Relaxed structures from a DFT study of gaseous InMe2(CF3); name: dimethyl(trifluoromethyl)indium

They can include metastable forms and fragments. An ion may have rearranged or come apart. Learned potentials proposed many of the starting structures.

The neutral form of InMe2(CF3) (3 C, 3 F, 6 H and 1 In atoms, singlet), relaxed in ωB97X-D3(BJ):
13
pbc="F F F"
In -0.154 0.108 0.113
C -2.128 -0.669 -0.091
H -2.186 -1.649 0.409
H -2.357 -0.829 -1.155
H -2.888 -0.007 0.347
C 0.642 1.77 1.185
H -0.135 2.333 1.722
H 1.155 2.448 0.486
H 1.391 1.416 1.911
F 0.939 -2.217 -1.535
C 1.383 -1.034 -1.022
F 2.485 -1.348 -0.277
F 1.853 -0.321 -2.093

The cation of InMe2(CF3) (3 C, 3 F, 6 H and 1 In atoms, charge +1, doublet), relaxed in ωB97X-D3(BJ):
13
pbc="F F F"
In -0.661 0.485 0.437
C -2.17 -0.815 -0.177
H -1.948 -1.829 0.188
H -2.215 -0.827 -1.276
H -3.138 -0.482 0.227
C 0.741 1.867 1.122
H 0.244 2.632 1.737
H 1.228 2.348 0.26
H 1.5 1.347 1.726
F 0.841 -2.07 -1.541
C 1.409 -1.055 -0.94
F 2.236 -1.415 0.013
F 1.932 -0.188 -1.775

The anion of InMe2(CF3) (3 C, 3 F, 6 H and 1 In atoms, charge -1, doublet), relaxed in ωB97X-D3(BJ):
13
pbc="F F F"
In -0.923 -0.033 -0.099
C -0.331 -1.587 1.359
H 0.733 -1.453 1.628
H -0.454 -2.599 0.938
H -0.932 -1.522 2.282
C -0.387 2.002 0.579
H -0.987 2.303 1.454
H 0.68 2.029 0.865
H -0.547 2.746 -0.22
F 1.846 -0.353 -1.515
C 0.505 -0.402 -1.869
F 0.382 -1.632 -2.49
F 0.414 0.501 -2.912
